Relaxed crystal structures

Ba2SmMgN3 (P-6m2), relaxed in r2SCAN:
{"group": "P-6m2", "cell": {"a": 3.657, "c": 11.985}, "sites": [["Ba", "2g", 0, 0, 0.255], ["Sm", "1c", "1/3", "2/3", 0], ["Mg", "1f", "2/3", "1/3", 0.5], ["N", "1b", 0, 0, 0.5], ["N", "2i", "2/3", "1/3", 0.1237]]}

Ba2SmMgN3 (P4/mmm), relaxed in r2SCAN:
{"group": "P4/mmm", "cell": {"a": 4.061, "c": 8.877}, "sites": [["Sm", "1a", 0, 0, 0], ["Mg", "1b", 0, 0, 0.5], ["N", "1c", 0.5, 0.5, 0], ["N", "2g", 0, 0, 0.2764], ["Ba", "2h", 0.5, 0.5, 0.2757]]}

Ca2SmMgN3 (P4/mmm), relaxed in r2SCAN:
{"group": "P4/mmm", "cell": {"a": 3.577, "c": 9.106}, "sites": [["Sm", "1a", 0, 0, 0], ["Mg", "1b", 0, 0, 0.5], ["N", "1c", 0.5, 0.5, 0], ["N", "2g", 0, 0, 0.2842], ["Ca", "2h", 0.5, 0.5, 0.2595]]}

Ba2SmMgN3 (Pnma), relaxed in r2SCAN:
{"group": "Pnma", "cell": {"a": 11.981, "b": 3.649, "c": 12.204}, "sites": [["Ba", "4c", 0.2948, 0.25, 0.3024], ["Sm", "4c", 0.5931, 0.25, 0.4263], ["Ba", "4c", 0.3748, 0.25, 1.0291], ["Mg", "4c", 0.4624, 0.25, 0.7656], ["N", "4c", 0.5491, 0.25, 0.6134], ["N", "4c", 0.7729, 0.25, 0.8818], ["N", "4c", 0.059, 0.25, 0.3438]]}

Ba2SmMgN3 (Pnma), relaxed in r2SCAN:
{"group": "Pnma", "cell": {"a": 10.806, "b": 3.67, "c": 13.612}, "sites": [["Sm", "4c", 0.2349, 0.25, 0.2721], ["Ba", "4c", 0.5188, 0.25, 0.3916], ["Ba", "4c", 0.3292, 0.25, 1.0102], ["Mg", "4c", 0.5579, 0.25, 0.8015], ["N", "4c", 0.6469, 0.25, 0.6461], ["N", "4c", 0.7485, 0.25, 0.8612], ["N", "4c", 0.03, 0.25, 0.3214]]}

Ba2SmMgN3 (C2/m), relaxed in r2SCAN:
{"group": "C2/m", "cell": {"a": 6.706, "b": 10.854, "c": 7.464, "beta": 105.74}, "sites": [["Ba", "4i", 0.6009, 0, 0.328], ["Ba", "4g", 0, 0.2806, 0], ["Sm", "4h", 0, 0.2053, 0.5], ["Mg", "4i", 0.1211, 0, 0.1765], ["N", "4i", 0.7956, 0, 0.0808], ["N", "8j", 0.2643, 0.1616, 0.3298]]}

Ba2SmMgN3 (P3m1), relaxed in r2SCAN:
{"group": "P3m1", "cell": {"a": 3.706, "c": 121.32}, "sites": [["N", "1a", 0, 0, 0], ["Sm", "1b", "1/3", "2/3", 0.0124], ["N", "1c", "2/3", "1/3", 0.0234], ["Sm", "1a", 0, 0, 0.0359], ["N", "1b", "1/3", "2/3", 0.0471], ["Sm", "1c", "2/3", "1/3", 0.0594], ["N", "1a", 0, 0, 0.0707], ["Sm", "1b", "1/3", "2/3", 0.0828], ["N", "1c", "2/3", "1/3", 0.0943], ["Sm", "1a", 0, 0, 0.1062], ["N", "1b", "1/3", "2/3", 0.1179], ["Sm", "1c", "2/3", "1/3", 0.1296], ["N", "1a", 0, 0, 0.1416], ["Sm", "1b", "1/3", "2/3", 0.1531], ["N", "1c", "2/3", "1/3", 0.1652], ["Sm", "1a", 0, 0, 0.1765], ["N", "1b", "1/3", "2/3", 0.1888], ["Sm", "1c", "2/3", "1/3", 0.2], ["N", "1a", 0, 0, 0.2124], ["Sm", "1b", "1/3", "2/3", 0.2235], ["N", "1c", "2/3", "1/3", 0.2359], ["Ba", "1a", 0, 0, 0.2482], ["Ba", "1b", "1/3", "2/3", 0.288], ["N", "1c", "2/3", "1/3", 0.3009], ["Ba", "1a", 0, 0, 0.3136], ["Ba", "1b", "1/3", "2/3", 0.3528], ["N", "1c", "2/3", "1/3", 0.3641], ["Ba", "1a", 0, 0, 0.3795], ["N", "1b", "1/3", "2/3", 0.396], ["Mg", "1c", "2/3", "1/3", 0.4004], ["Mg", "1b", "1/3", "2/3", 0.4139], ["N", "1c", "2/3", "1/3", 0.4186], ["Ba", "1a", 0, 0, 0.4346], ["N", "1b", "1/3", "2/3", 0.451], ["Mg", "1c", "2/3", "1/3", 0.4555], ["Mg", "1b", "1/3", "2/3", 0.469], ["N", "1c", "2/3", "1/3", 0.4736], ["Ba", "1a", 0, 0, 0.4897], ["N", "1b", "1/3", "2/3", 0.506], ["Mg", "1c", "2/3", "1/3", 0.5106], ["Mg", "1b", "1/3", "2/3", 0.524], ["N", "1c", "2/3", "1/3", 0.5286], ["Ba", "1a", 0, 0, 0.5448], ["N", "1b", "1/3", "2/3", 0.561], ["Mg", "1c", "2/3", "1/3", 0.5656], ["Mg", "1b", "1/3", "2/3", 0.5791], ["N", "1c", "2/3", "1/3", 0.5836], ["Ba", "1a", 0, 0, 0.5999], ["N", "1b", "1/3", "2/3", 0.616], ["Mg", "1c", "2/3", "1/3", 0.6207], ["Mg", "1b", "1/3", "2/3", 0.6342], ["N", "1c", "2/3", "1/3", 0.6386], ["Ba", "1a", 0, 0, 0.6551], ["N", "1b", "1/3", "2/3", 0.6705], ["Ba", "1c", "2/3", "1/3", 0.6818], ["Ba", "1a", 0, 0, 0.7209], ["N", "1b", "1/3", "2/3", 0.7336], ["Ba", "1c", "2/3", "1/3", 0.7465], ["Ba", "1a", 0, 0, 0.786], ["N", "1b", "1/3", "2/3", 0.7984], ["Ba", "1c", "2/3", "1/3", 0.8119], ["N", "1a", 0, 0, 0.8294], ["N", "1a", 0, 0, 0.839], ["Ba", "1b", "1/3", "2/3", 0.8565], ["N", "1c", "2/3", "1/3", 0.87], ["Ba", "1a", 0, 0, 0.8823], ["Ba", "1c", "2/3", "1/3", 0.9221], ["N", "1a", 0, 0, 0.9349], ["Ba", "1b", "1/3", "2/3", 0.9477], ["Ba", "1c", "2/3", "1/3", 0.9877]]}

Ba2SmMgN3 (P21), relaxed in r2SCAN:
{"group": "P2_1", "cell": {"a": 6.446, "b": 6.97, "c": 6.781, "beta": 115.92}, "sites": [["Sm", "2a", 0.3521, 0.097, 0.8015], ["Mg", "2a", 0.6799, 0.8519, 0.6772], ["N", "2a", 0.4337, 0.0871, 0.4962], ["N", "2a", 0.6496, 0.8814, 0.9953], ["N", "2a", 1.0159, -0.0566, 0.7349], ["Ba", "2a", 0.2194, 0.6204, 0.6555], ["Ba", "2a", 0.8479, 0.3406, 0.8368]]}

Ba2SmMgN3 (Pc), relaxed in r2SCAN:
{"group": "Pc", "cell": {"a": 6.468, "b": 7.102, "c": 6.611, "beta": 113.41}, "sites": [["Sm", "2a", 0.335, 0.8617, 0.06], ["Mg", "2a", 0.6738, 0.6213, 0.9514], ["N", "2a", 0.4295, 0.8496, 0.7538], ["N", "2a", 0.5874, 0.6305, 0.2511], ["N", "2a", 0.9938, 0.7353, 1.0081], ["Ba", "2a", 0.1906, 0.3963, 0.9383], ["Ba", "2a", 0.7876, 0.1234, 0.0953]]}

Ba2SmMgN3 (P212121), relaxed in r2SCAN:
{"group": "P2_12_12_1", "cell": {"a": 7.164, "b": 6.773, "c": 11.362}, "sites": [["Sm", "4a", 0.8149, 0.7752, 0.2763], ["Mg", "4a", 0.4938, 0.0649, 1.0004], ["Ba", "4a", 0.6987, 0.2809, 0.2153], ["Ba", "4a", 0.9563, 0.9195, 1.0043], ["N", "4a", 1.0244, 0.5628, 0.1763], ["N", "4a", 0.231, 0.2043, 0.0251], ["N", "4a", 0.5941, 0.89, 0.1429]]}

Ba2SmMgN3 (Cm), relaxed in r2SCAN:
{"group": "Cm", "cell": {"a": 6.453, "b": 3.704, "c": 121.192, "beta": 90.29}, "sites": [["N", "2a", 0, 0, 0], ["Sm", "2a", 0.3376, 0, 0.0124], ["N", "2a", 0.6698, 0, 0.0234], ["Sm", "2a", 0.0078, 0, 0.0359], ["N", "2a", 0.3398, 0, 0.047], ["Sm", "2a", 0.6773, 0, 0.0594], ["N", "2a", 0.0099, 0, 0.0706], ["Sm", "2a", 0.3463, 0, 0.0828], ["N", "2a", 0.6797, 0, 0.0943], ["Sm", "2a", 0.0151, 0, 0.1062], ["N", "2a", 0.3495, 0, 0.1179], ["Sm", "2a", 0.6839, 0, 0.1296], ["N", "2a", 0.0192, 0, 0.1416], ["Sm", "2a", 0.3526, 0, 0.153], ["N", "2a", 0.689, 0, 0.1652], ["Sm", "2a", 0.0217, 0, 0.1765], ["N", "2a", 0.359, 0, 0.1888], ["Sm", "2a", 0.6912, 0, 0.2], ["N", "2a", 0.029, 0, 0.2124], ["Sm", "2a", 0.3613, 0, 0.2235], ["N", "2a", 0.6988, 0, 0.2358], ["Ba", "2a", 0.0322, 0, 0.2481], ["Ba", "2a", 0.3508, 0, 0.2882], ["N", "2a", 0.6853, 0, 0.3009], ["Ba", "2a", 0.0199, 0, 0.3138], ["Ba", "2a", 0.3481, 0, 0.3528], ["N", "2a", 0.6825, 0, 0.3656], ["Ba", "2a", 0.0171, 0, 0.3785], ["Ba", "2a", 0.3564, 0, 0.4158], ["N", "2a", 0.6927, 0, 0.4311], ["Mg", "2a", 0.0262, 0, 0.436], ["Mg", "2a", 0.6947, 0, 0.4495], ["N", "2a", 0.0281, 0, 0.4536], ["Ba", "2a", 0.364, 0, 0.4705], ["N", "2a", 0.6992, 0, 0.4862], ["Mg", "2a", 0.0327, 0, 0.4911], ["Mg", "2a", 0.7019, 0, 0.5046], ["N", "2a", 0.0333, 0, 0.5088], ["Ba", "2a", 0.3842, 0, 0.5254], ["N", "2a", 0.691, 0, 0.5389], ["N", "2a", 0.8514, 0, 0.5443], ["Ba", "2a", 0.1579, 0, 0.5581], ["N", "2a", 0.5082, 0, 0.5742], ["Mg", "2a", 0.8395, 0, 0.5788], ["Mg", "2a", 0.5093, 0, 0.5922], ["N", "2a", 0.8405, 0, 0.5968], ["Ba", "2a", 0.1908, 0, 0.6129], ["N", "2a", 0.4974, 0, 0.6268], ["N", "2a", 0.6578, 0, 0.6321], ["Ba", "2a", -0.0355, 0, 0.6457], ["N", "2a", 0.3155, 0, 0.6622], ["Mg", "2a", 0.6468, 0, 0.6665], ["Mg", "2a", 0.316, 0, 0.68], ["N", "2a", 0.6495, 0, 0.6849], ["Ba", "2a", -0.0152, 0, 0.7006], ["N", "2a", 0.3207, 0, 0.7174], ["Mg", "2a", 0.6541, 0, 0.7216], ["Mg", "2a", 0.3226, 0, 0.7351], ["N", "2a", 0.6561, 0, 0.74], ["Ba", "2a", -0.0077, 0, 0.7553], ["Ba", "2a", 0.3322, 0, 0.7925], ["N", "2a", 0.6668, 0, 0.8055], ["Ba", "2a", 0.0013, 0, 0.8182], ["Ba", "2a", 0.3337, 0, 0.8574], ["N", "2a", 0.6682, 0, 0.8702], ["Ba", "2a", 0.0027, 0, 0.883], ["Ba", "2a", 0.34, 0, 0.922], ["N", "2a", 0.6746, 0, 0.9349], ["Ba", "2a", 0.0091, 0, 0.9476], ["Ba", "2a", 0.6665, 0, 0.9877]]}

Ba2SmMgN3 (Cm), relaxed in r2SCAN:
{"group": "Cm", "cell": {"a": 13.155, "b": 3.789, "c": 6.943, "beta": 125.15}, "sites": [["Sm", "2a", 0.18, 0, 0.055], ["Mg", "2a", 0.8035, 0, 0.9196], ["N", "2a", 0.8044, 0, 0.2326], ["N", "2a", 0.2085, 0, 0.7491], ["N", "2a", 0.9841, 0, -0.0045], ["Ba", "2a", 0.5313, 0, 0.3469], ["Ba", "2a", 0.383, 0, 0.6615]]}

Ba2SmMgN3 (Cm), relaxed in r2SCAN:
{"group": "Cm", "cell": {"a": 12.855, "b": 3.983, "c": 6.307, "beta": 112.98}, "sites": [["Ba", "2a", 0, 0, 0], ["Ba", "2a", 0.1985, 0, 0.6295], ["Sm", "2a", 0.4058, 0, 0.3902], ["Mg", "2a", 0.7137, 0, 0.2156], ["N", "2a", 0.2283, 0, 0.0864], ["N", "2a", 0.5683, 0, 0.3054], ["N", "2a", 0.8627, 0, 0.5362]]}

Ba2SmMgN3 (C2/m), relaxed in r2SCAN:
{"group": "C2/m", "cell": {"a": 12.774, "b": 4.008, "c": 12.874, "beta": 115.16}, "sites": [["Ba", "4i", 0.4058, 0, 0.0835], ["Ba", "4i", 0.6127, 0, 0.3961], ["Sm", "4i", 0.8273, 0, 0.2935], ["Mg", "4i", 0.1295, 0, 0.2031], ["N", "4i", 0.643, 0, 0.1467], ["N", "4i", 0.9806, 0, 0.2386], ["N", "4i", 0.2871, 0, 0.367]]}

Ba2SmMgN3 (C2/m), relaxed in r2SCAN:
{"group": "C2/m", "cell": {"a": 12.986, "b": 3.897, "c": 11.606, "beta": 94.76}, "sites": [["Ba", "4i", 0.376, 0, 0.0711], ["Ba", "4i", 0.3364, 0, 0.3987], ["Sm", "4i", 0.0672, 0, 0.2827], ["Mg", "4i", 0.7244, 0, 0.2046], ["N", "4i", 0.1765, 0, 0.1304], ["N", "4i", 0.8868, 0, 0.2419], ["N", "4i", 0.646, 0, 0.3615]]}

Ba2SmMgN3 (P-1), relaxed in r2SCAN:
{"group": "P-1", "cell": {"a": 6.58, "b": 7.821, "c": 6.326, "alpha": 91.75, "beta": 109.29, "gamma": 107.48}, "sites": [["Sm", "2i", 0.2085, 0.1927, 0.1203], ["Mg", "2i", 0.1923, 0.6676, 0.1017], ["N", "2i", 0.9025, 0.1043, 0.7848], ["N", "2i", 0.9049, 0.578, 0.7631], ["N", "2i", 0.5108, 0.2492, -0.0103], ["Ba", "2i", 0.2426, 0.438, 0.6935], ["Ba", "2i", 0.278, 0.9395, 0.6997]]}

Sr2SmMgN3 (P21), relaxed in r2SCAN:
{"group": "P2_1", "cell": {"a": 6.337, "b": 6.767, "c": 6.52, "beta": 116.74}, "sites": [["Sm", "2a", 0.3509, 0.097, 0.7904], ["Mg", "2a", 0.6819, 0.8354, 0.6779], ["N", "2a", 0.4278, 0.0542, 0.4701], ["N", "2a", 0.6716, 0.891, 1.008], ["N", "2a", 1.0185, -0.0706, 0.7261], ["Sr", "2a", 0.2257, 0.6157, 0.653], ["Sr", "2a", 0.8596, 0.3228, 0.849]]}

Sr2SmMgN3 (C2/m), relaxed in r2SCAN:
{"group": "C2/m", "cell": {"a": 12.804, "b": 3.924, "c": 12.211, "beta": 116.59}, "sites": [["Sr", "4i", 0.4175, 0, 0.0865], ["Sr", "4i", 0.6211, 0, 0.3919], ["Sm", "4i", 0.8352, 0, 0.2998], ["Mg", "4i", 0.1327, 0, 0.1998], ["N", "4i", 0.6451, 0, 0.1423], ["N", "4i", 0.9859, 0, 0.2399], ["N", "4i", 0.2891, 0, 0.3764]]}

Ba2SmMgN3 (C2/m), relaxed in r2SCAN+rVV10:
{"group": "C2/m", "cell": {"a": 12.68, "b": 3.992, "c": 12.817, "beta": 115.13}, "sites": [["Ba", "4i", 0.4032, 0, 0.0829], ["Ba", "4i", 0.6132, 0, 0.3957], ["Sm", "4i", 0.8283, 0, 0.2944], ["Mg", "4i", 0.1292, 0, 0.2015], ["N", "4i", 0.6438, 0, 0.1459], ["N", "4i", 0.9806, 0, 0.2377], ["N", "4i", 0.2869, 0, 0.3675]]}

Ba2SmMgN3 (P21), relaxed in r2SCAN+rVV10:
{"group": "P2_1", "cell": {"a": 6.417, "b": 6.931, "c": 6.759, "beta": 115.91}, "sites": [["Sm", "2a", 0.3522, 0.097, 0.8014], ["Mg", "2a", 0.6798, 0.8499, 0.6773], ["N", "2a", 0.4328, 0.0841, 0.4949], ["N", "2a", 0.6511, 0.8814, 0.9951], ["N", "2a", 0.0158, 0.9424, 0.7348], ["Ba", "2a", 0.2185, 0.6198, 0.6553], ["Ba", "2a", 0.8479, 0.3376, 0.837]]}

Ba2SmMgN3 (P21/m), relaxed in r2SCAN:
{"group": "P2_1/m", "cell": {"a": 10.08, "b": 3.718, "c": 16.446, "beta": 94.04}, "sites": [["Ba", "2e", 0.0631, 0.25, 0.0973], ["Ba", "2e", 0.3276, 0.25, 0.6633], ["Ba", "2e", 0.6831, 0.25, 0.0756], ["Ba", "2e", 0.699, 0.25, 0.7062], ["Sm", "2e", 0.0015, 0.25, 0.3211], ["Sm", "2e", 0.8485, 0.25, 0.5091], ["Mg", "2e", 0.1339, 0.25, 0.8106], ["Mg", "2e", 0.4052, 0.25, 0.4731], ["N", "2e", 0.0786, 0.25, 0.5816], ["N", "2e", 0.1505, 0.25, 0.9398], ["N", "2e", 0.2254, 0.25, 0.3914], ["N", "2e", 0.6138, 0.25, 0.4574], ["N", "2e", 0.7891, 0.25, 0.2274], ["N", "2e", 0.9305, 0.25, 0.769]]}

Ba2SmMgN3 (P21/m), relaxed in r2SCAN+rVV10:
{"group": "P2_1/m", "cell": {"a": 10.027, "b": 3.701, "c": 16.345, "beta": 94.26}, "sites": [["Ba", "2e", 0.0622, 0.25, 0.0971], ["Ba", "2e", 0.3305, 0.25, 0.6644], ["Ba", "2e", 0.6789, 0.25, 0.0736], ["Ba", "2e", 0.6994, 0.25, 0.7073], ["Sm", "2e", -0.0002, 0.25, 0.3208], ["Sm", "2e", 0.8483, 0.25, 0.5091], ["Mg", "2e", 0.1368, 0.25, 0.8117], ["Mg", "2e", 0.4049, 0.25, 0.473], ["N", "2e", 0.0794, 0.25, 0.5822], ["N", "2e", 0.1536, 0.25, 0.9412], ["N", "2e", 0.2248, 0.25, 0.3911], ["N", "2e", 0.6134, 0.25, 0.457], ["N", "2e", 0.786, 0.25, 0.2267], ["N", "2e", 0.9321, 0.25, 0.77]]}
